Relaxed surfaces of Ru3BiSb5 (P21)

Miller indices refer to the conventional cell with roughly a = 8.8 Å, b = 6.7 Å, c = 6.8 Å, beta = 104.8°. A slab's termination, or an adsorbate's site, needn't be the most stable one. Unless it was free, the lattice is the bulk crystal's, which may come from another functional.

A (100) slab (2 Bi, 6 Ru and 10 Sb atoms), relaxed in RPBE:
18
Lattice="6.8324 0 0 0 6.9231 0 0 0 21.2837" pbc="T T F"
Bi 5.819 0.027 7.128
Sb 4.428 3.485 7.375
Ru 6.76 2.473 7.932
Ru 3.463 5.878 8.004
Sb 2.428 1.396 8.164
Sb 1.004 4.836 8.166
Sb 5.827 1.601 10.156
Sb 4.423 5.055 10.239
Ru 3.419 0.592 10.615
Ru 0.003 4.045 10.668
Sb 1.007 6.505 11.045
Sb 2.411 3.035 11.128
Sb 5.844 3.241 13.12
Sb 4.42 6.723 13.118
Ru 0.047 5.682 13.28
Ru 3.344 2.164 13.351
Sb 1.012 1.151 13.909
Bi 2.403 4.609 14.155

A (100) slab with H added as an adsorbate (2 Bi, 1 H, 6 Ru and 10 Sb atoms), relaxed in RPBE with the first 10 atoms held:
19
Lattice="6.8324 0 0 0 6.9231 0 0 0 21.2837" pbc="T T F"
Bi 5.819 0.027 5.878
Sb 4.428 3.485 6.125
Ru 6.76 2.473 6.682
Ru 3.463 5.878 6.754
Sb 2.428 1.396 6.914
Sb 1.004 4.836 6.916
Sb 5.827 1.601 8.906
Sb 4.423 5.055 8.989
Ru 3.419 0.592 9.365
Ru 0.003 4.045 9.418
Sb 1.004 6.5 9.781
Sb 2.421 3.044 9.862
Sb 5.889 3.162 11.862
Sb 4.467 6.655 11.93
Ru 0.073 5.622 12.03
Ru 3.419 2.046 12.178
Sb 1.056 1.063 12.631
Bi 2.425 4.533 12.758
H 3.969 1.924 13.712

A (100) slab with H added as an adsorbate (2 Bi, 1 H, 6 Ru and 10 Sb atoms), relaxed in RPBE with the first 10 atoms held:
19
Lattice="6.8324 0 0 0 6.9231 0 0 0 21.2837" pbc="T T F"
Bi 5.819 0.027 5.878
Sb 4.428 3.485 6.125
Ru 6.76 2.473 6.682
Ru 3.463 5.878 6.754
Sb 2.428 1.396 6.914
Sb 1.004 4.836 6.916
Sb 5.827 1.601 8.906
Sb 4.423 5.055 8.989
Ru 3.419 0.592 9.365
Ru 0.003 4.045 9.418
Sb 2.402 3.021 9.816
Sb 1.013 6.506 9.809
H 3.816 3.799 11.623
Sb 5.996 3.215 11.88
Sb 4.403 6.724 11.904
Ru 0.068 5.711 12.047
Ru 3.407 2.269 12.082
Sb 1.09 1.134 12.701
Bi 2.374 4.687 13.188
